Relaxed structures from a DFT study of the reaction Cl* + H* → HCl(g) (recombinative desorption) at an adatom and the nearest rest atom (Si-Cl and Si-H) on otherwise clean Si(111)-2×2 with adatoms

They can include metastable forms and reference structures, such as a clean host or a free molecule. Learned potentials proposed many of the starting structures, and made any amorphous part.

A slab (ClH13Si99), relaxed in r2SCAN+rVV10 with the first 36 atoms held:
113
Lattice="13.3149 0 0 6.6575 11.5311 0 0 0 27.5" pbc="T T F"
H 0 0 6
H 6.657 0 6
H 3.329 1.922 6
H 9.986 1.922 6
H 6.658 3.844 6
H 13.315 3.844 6
H 3.329 5.766 6
H 9.986 5.766 6
H 6.657 7.687 6
H 13.315 7.687 6
H 9.986 9.609 6
H 16.644 9.609 6
Si 0 0 7.49
Si 6.657 0 7.49
Si 3.329 1.922 7.49
Si 9.986 1.922 7.49
Si 6.658 3.844 7.49
Si 13.315 3.844 7.49
Si 3.329 5.766 7.49
Si 9.986 5.766 7.49
Si 6.657 7.687 7.49
Si 13.315 7.687 7.49
Si 9.986 9.609 7.49
Si 16.644 9.609 7.49
Si 2.219 0 8.275
Si 8.877 0 8.275
Si 5.548 1.922 8.275
Si 12.205 1.922 8.275
Si 2.219 3.844 8.275
Si 8.877 3.844 8.275
Si 5.548 5.766 8.275
Si 12.205 5.766 8.275
Si 8.877 7.687 8.275
Si 15.534 7.687 8.275
Si 5.548 9.609 8.275
Si 12.205 9.609 8.275
Si 2.214 0.006 10.639
Si 5.544 1.922 10.585
Si 12.209 1.922 10.636
Si 8.876 3.85 10.636
Si 15.528 3.838 10.639
Si 5.555 5.768 10.639
Si 12.207 5.769 10.585
Si 8.874 7.683 10.64
Si 15.531 7.692 10.64
Si 5.55 9.606 10.585
Si 12.213 9.607 10.639
Si 15.533 11.525 10.636
Si 4.45 0.019 11.393
Si 7.736 1.922 11.383
Si 4.45 3.824 11.393
Si 11.114 3.874 11.391
Si 14.399 5.766 11.401
Si 4.45 7.709 11.4
Si 11.108 7.666 11.4
Si 7.742 9.609 11.401
Si 17.771 11.501 11.391
Si 14.42 1.922 11.458
Si 7.769 5.765 11.459
Si 14.427 9.609 11.459
Si 4.478 0.056 13.749
Si 7.71 1.922 13.725
Si 4.479 3.787 13.748
Si 11.131 3.906 13.734
Si 17.789 11.469 13.734
Si 14.404 1.922 13.834
Si 7.776 5.775 13.836
Si 14.343 5.759 13.758
Si 11.131 7.614 13.756
Si 17.788 7.761 13.757
Si 7.686 9.617 13.757
Si 14.434 9.601 13.835
Si 9.994 1.922 14.174
Si 16.64 5.771 14.181
Si 9.983 9.603 14.181
Si 3.312 1.922 14.617
Si 6.674 3.849 14.632
Si 13.331 11.526 14.632
Si 13.308 0.008 14.675
Si 13.307 3.836 14.675
Si 9.983 5.756 14.673
Si 6.66 7.682 14.663
Si 13.317 7.693 14.663
Si 16.64 9.619 14.673
Si 9.989 1.925 16.408
Si 16.629 5.781 16.458
Si 9.973 9.602 16.459
Si 6.683 0.019 17.03
Si 3.339 1.924 17.012
Si 6.682 3.827 17.029
Si 13.202 3.945 17.083
Si 10.127 5.743 17.079
Si 13.24 7.55 17.069
Si 6.583 7.828 17.069
Si 16.784 9.636 17.08
Si 19.858 11.431 17.083
Si 9.008 0.166 17.647
Si 12.008 1.923 17.645
Si 9.006 3.682 17.646
Si 15.55 3.971 17.591
Si 5.424 5.79 17.589
Si 15.587 7.614 17.58
Si 8.93 7.765 17.579
Si 12.081 9.587 17.59
Si 8.891 11.408 17.592
Si 5.548 1.923 17.772
Si 12.2 5.763 18.187
Si 18.857 9.613 18.189
Si 16.634 5.781 18.87
Si 9.975 9.596 18.87
Si 9.991 1.924 19.05
H 5.534 1.923 19.266
Cl 9.966 1.924 21.122

A slab (H12Si99), relaxed in r2SCAN+rVV10 with the first 36 atoms held:
111
Lattice="13.3149 0 0 6.6575 11.5311 0 0 0 27.5" pbc="T T F"
H 0 0 6
H 6.657 0 6
H 3.329 1.922 6
H 9.986 1.922 6
H 6.658 3.844 6
H 13.315 3.844 6
H 3.329 5.766 6
H 9.986 5.766 6
H 6.657 7.687 6
H 13.315 7.687 6
H 9.986 9.609 6
H 16.644 9.609 6
Si 0 0 7.49
Si 6.657 0 7.49
Si 3.329 1.922 7.49
Si 9.986 1.922 7.49
Si 6.658 3.844 7.49
Si 13.315 3.844 7.49
Si 3.329 5.766 7.49
Si 9.986 5.766 7.49
Si 6.657 7.687 7.49
Si 13.315 7.687 7.49
Si 9.986 9.609 7.49
Si 16.644 9.609 7.49
Si 2.219 0 8.275
Si 8.877 0 8.275
Si 5.548 1.922 8.275
Si 12.205 1.922 8.275
Si 2.219 3.844 8.275
Si 8.877 3.844 8.275
Si 5.548 5.766 8.275
Si 12.205 5.766 8.275
Si 8.877 7.687 8.275
Si 15.534 7.687 8.275
Si 5.548 9.609 8.275
Si 12.205 9.609 8.275
Si 2.215 0.007 10.637
Si 5.548 1.922 10.589
Si 12.213 1.922 10.637
Si 2.215 3.837 10.637
Si 8.873 3.85 10.637
Si 5.555 5.766 10.637
Si 12.205 5.766 10.589
Si 8.873 7.681 10.637
Si 15.53 7.694 10.637
Si 5.548 9.609 10.589
Si 12.213 9.609 10.637
Si 15.53 11.525 10.637
Si 4.45 0.021 11.394
Si 7.743 1.922 11.394
Si 4.45 3.823 11.394
Si 11.108 3.864 11.394
Si 14.401 5.766 11.394
Si 4.45 7.708 11.394
Si 11.108 7.667 11.394
Si 7.743 9.609 11.394
Si 17.765 11.51 11.394
Si 1.11 1.922 11.46
Si 7.767 5.766 11.46
Si 14.425 9.609 11.46
Si 4.476 0.067 13.747
Si 7.69 1.923 13.747
Si 4.477 3.777 13.747
Si 11.133 3.91 13.747
Si 14.348 5.766 13.747
Si 11.134 7.621 13.747
Si 4.476 7.754 13.747
Si 7.69 9.61 13.747
Si 17.791 11.465 13.747
Si 1.109 1.923 13.835
Si 7.767 5.766 13.835
Si 14.424 9.61 13.835
Si 9.986 1.922 14.173
Si 3.329 5.765 14.173
Si 9.986 9.609 14.173
Si 0.004 0.007 14.655
Si 3.321 1.922 14.655
Si 13.318 3.838 14.656
Si 6.661 3.851 14.655
Si 9.978 5.766 14.656
Si 6.661 7.682 14.656
Si 13.318 7.694 14.655
Si 16.636 9.61 14.656
Si 13.318 11.525 14.656
Si 9.984 1.927 16.447
Si 16.641 5.771 16.447
Si 9.984 9.615 16.447
Si 6.584 0.128 17.058
Si 3.474 1.925 17.057
Si 6.582 3.72 17.057
Si 13.241 3.972 17.058
Si 10.132 5.769 17.058
Si 13.24 7.563 17.057
Si 6.584 7.816 17.058
Si 16.789 9.613 17.057
Si 19.897 11.407 17.057
Si 8.931 0.098 17.571
Si 12.094 1.924 17.571
Si 8.929 3.753 17.571
Si 15.588 3.941 17.571
Si 5.437 5.768 17.571
Si 15.587 7.596 17.571
Si 8.931 7.785 17.571
Si 12.094 9.611 17.571
Si 8.929 11.44 17.571
Si 5.547 1.924 18.175
Si 12.204 5.767 18.175
Si 18.862 9.611 18.175
Si 9.985 1.924 18.851
Si 16.642 5.768 18.851
Si 9.985 9.611 18.851
